Relaxed structures: Im-3m Na(110) on C2/c Nb2O5(100)

9 cells of Na(110) on 4 of Nb2O5(100), with [1-12] along [010]; the film is strained by +2.0% and −5.0% in the plane and +1.4% along its normal. The learned potential PET-MAD placed the film on the substrate, for up to three pairs of terminations. DFT then relaxed up to 6 Å on each side of the interface, with the rest of the substrate held and the rest of the film rigid, and the same atoms of each slab alone.

The interface (Na36Nb48O120), relaxed in r2SCAN+rVV10:
204
Lattice="9.7361 0 0 0 11.0894 0 0 0 43.2" pbc="T T F"
O 4.728 2.349 7.547
O 9.596 2.349 7.547
O 4.728 7.894 7.547
O 9.596 7.894 7.547
O 0.142 5.122 7.55
O 5.01 5.122 7.55
O 0.142 10.666 7.55
O 5.01 10.666 7.55
Nb 3.782 0.767 8.348
Nb 8.65 0.767 8.348
O 2.331 2.125 8.332
O 7.199 2.125 8.332
Nb 1.077 3.539 8.347
Nb 5.945 3.539 8.347
O 2.537 4.896 8.329
O 7.405 4.896 8.329
Nb 3.782 6.312 8.348
Nb 8.65 6.312 8.348
O 2.331 7.67 8.332
O 7.199 7.67 8.332
Nb 1.077 9.084 8.347
Nb 5.945 9.084 8.347
O 2.537 10.441 8.329
O 7.405 10.441 8.329
O 4.353 0.87 10.139
O 9.222 0.87 10.139
O 0.513 3.641 10.139
O 5.381 3.641 10.139
O 4.353 6.415 10.139
O 9.222 6.415 10.139
O 0.513 9.186 10.139
O 5.381 9.186 10.139
O 2.152 0.005 11.475
O 7.021 0.005 11.475
O 2.714 2.777 11.475
O 7.582 2.777 11.475
O 2.152 5.55 11.475
O 7.021 5.55 11.475
O 2.714 8.322 11.475
O 7.582 8.322 11.475
Nb 3.685 1.32 11.876
Nb 8.553 1.32 11.876
Nb 1.184 4.093 11.877
Nb 6.053 4.093 11.877
Nb 3.685 6.865 11.876
Nb 8.553 6.865 11.876
Nb 1.184 9.637 11.877
Nb 6.053 9.637 11.877
O 0.352 2.2 12.682
O 5.22 2.2 12.682
O 4.516 4.972 12.682
O 9.384 4.972 12.682
O 0.352 7.744 12.682
O 5.22 7.744 12.682
O 4.516 10.517 12.682
O 9.384 10.517 12.682
O 2.786 1.142 13.774
O 7.654 1.142 13.774
O 2.082 3.915 13.774
O 6.95 3.915 13.774
O 2.786 6.687 13.774
O 7.654 6.687 13.774
O 2.082 9.459 13.774
O 6.95 9.459 13.774
Nb 1.259 2.033 14.589
Nb 6.127 2.033 14.589
Nb 3.609 4.805 14.589
Nb 8.477 4.805 14.589
Nb 1.259 7.578 14.589
Nb 6.127 7.578 14.589
Nb 3.609 10.35 14.589
Nb 8.477 10.35 14.589
O 0.276 0.571 14.971
O 5.144 0.571 14.971
O 4.592 3.344 14.971
O 9.46 3.344 14.971
O 0.276 6.116 14.971
O 5.144 6.116 14.971
O 4.592 8.888 14.971
O 9.46 8.888 14.971
O 1.948 2.5 16.311
O 6.816 2.5 16.311
O 2.92 5.272 16.311
O 7.788 5.272 16.311
O 1.948 8.045 16.311
O 6.816 8.045 16.311
O 2.92 10.817 16.311
O 7.788 10.817 16.311
O 4.592 1.657 17.65
O 9.46 1.657 17.65
O 0.276 4.429 17.65
O 5.144 4.429 17.65
O 4.592 7.201 17.65
O 9.46 7.201 17.65
O 0.276 9.974 17.65
O 5.144 9.974 17.65
Nb 3.609 0.195 18.033
Nb 8.477 0.195 18.033
Nb 1.259 2.967 18.033
Nb 6.127 2.967 18.033
Nb 3.609 5.739 18.033
Nb 8.477 5.739 18.033
Nb 1.259 8.512 18.033
Nb 6.127 8.512 18.033
O 2.082 1.086 18.848
O 6.95 1.086 18.848
O 2.786 3.858 18.848
O 7.654 3.858 18.848
O 2.082 6.63 18.848
O 6.95 6.63 18.848
O 2.786 9.403 18.848
O 7.654 9.403 18.848
O 0.348 8.363 19.95
O 4.516 0.037 19.951
O 9.388 0.049 19.953
O 0.347 2.821 19.953
O 5.223 2.812 19.953
O 4.515 5.585 19.953
O 9.388 5.592 19.951
O 5.222 8.357 19.954
Nb 6.063 0.947 20.717
Nb 1.202 0.95 20.709
Nb 3.675 3.721 20.718
Nb 8.534 3.721 20.708
Nb 1.203 6.492 20.705
Nb 6.063 6.494 20.72
Nb 3.673 9.266 20.723
Nb 8.533 9.264 20.7
O 2.701 2.252 21.158
O 7.569 2.257 21.173
O 2.167 5.029 21.172
O 7.035 5.024 21.164
O 2.697 7.798 21.165
O 7.57 7.802 21.174
O 2.169 10.576 21.172
O 7.036 10.569 21.169
O 5.363 1.284 22.544
O 0.525 1.431 22.529
O 9.227 4.197 22.52
O 0.502 6.962 22.515
O 9.247 9.741 22.504
O 4.348 4.045 22.559
O 5.381 6.826 22.557
O 4.352 9.594 22.563
O 2.492 0.101 24.232
O 7.233 2.884 24.212
Nb 8.625 4.205 24.249
O 2.489 5.639 24.243
Nb 1.098 6.973 24.244
O 7.233 8.436 24.249
Nb 8.638 9.757 24.227
Nb 1.11 1.434 24.263
Nb 5.962 1.415 24.269
Nb 3.761 4.178 24.289
Nb 5.968 6.96 24.287
Nb 3.761 9.727 24.292
O 7.35 0.103 24.69
O 7.345 5.641 24.735
O 2.387 8.396 24.705
O 2.39 2.86 24.766
O 0.1 0.032 25.168
O 4.902 2.737 25.224
O 9.612 2.804 25.175
O 4.845 5.498 25.211
O 0.104 5.578 25.177
O 4.883 8.267 25.238
O 9.625 8.351 25.151
O 4.849 11.053 25.22
Na 6.284 9.708 26.299
Na 6.196 4.2 26.417
Na 3.514 6.886 26.375
Na 8.477 1.303 26.463
Na 3.595 1.437 26.471
Na 1.189 4.078 26.5
Na 8.501 6.887 26.467
Na 1.211 9.643 26.455
Na 3.927 9.512 28.575
Na 8.803 9.418 29.581
Na 2.527 4.292 29.745
Na 5.751 6.979 29.684
Na 6.06 0.17 29.824
Na 2.252 0.822 29.838
Na 8.962 2.152 29.803
Na 5.713 3.424 29.794
Na 8.846 5.543 29.756
Na 1.912 7.562 29.757
Na 7.342 0.729 32.708
Na 4.097 1.961 32.708
Na 0.851 3.193 32.708
Na 7.342 4.425 32.708
Na 4.097 5.657 32.708
Na 0.851 6.89 32.708
Na 7.342 8.122 32.708
Na 4.097 9.354 32.708
Na 0.851 10.586 32.708
Na 2.471 0.731 35.649
Na 8.961 1.963 35.649
Na 5.716 3.195 35.649
Na 2.471 4.427 35.649
Na 8.961 5.659 35.649
Na 5.716 6.892 35.649
Na 2.471 8.124 35.649
Na 8.961 9.356 35.649
Na 5.716 10.588 35.649

The strained slab of Im-3m Na(110) alone (Na36), relaxed in r2SCAN+rVV10:
36
Lattice="9.7361 0 0 0 11.0894 0 0 0 22.4" pbc="T T F"
Na 7.368 0.733 6.781
Na 4.125 1.952 6.798
Na 0.873 3.168 6.781
Na 7.358 4.43 6.781
Na 4.1 5.651 6.785
Na 0.857 6.868 6.769
Na 7.358 8.119 6.781
Na 4.113 9.346 6.771
Na 0.864 10.567 6.797
Na 2.494 0.712 9.731
Na 8.993 1.951 9.73
Na 5.755 3.18 9.727
Na 2.504 4.404 9.728
Na 8.988 5.643 9.718
Na 5.74 6.876 9.723
Na 2.493 8.101 9.719
Na 8.981 9.341 9.721
Na 5.733 10.573 9.717
Na 7.347 0.73 12.69
Na 4.102 1.962 12.69
Na 0.857 3.194 12.69
Na 7.347 4.426 12.69
Na 4.102 5.658 12.69
Na 0.857 6.89 12.69
Na 7.347 8.122 12.69
Na 4.102 9.355 12.69
Na 0.857 10.587 12.69
Na 2.476 0.732 15.631
Na 8.966 1.964 15.631
Na 5.721 3.196 15.631
Na 2.476 4.428 15.631
Na 8.966 5.66 15.631
Na 5.721 6.892 15.631
Na 2.476 8.124 15.631
Na 8.966 9.357 15.631
Na 5.721 10.589 15.631
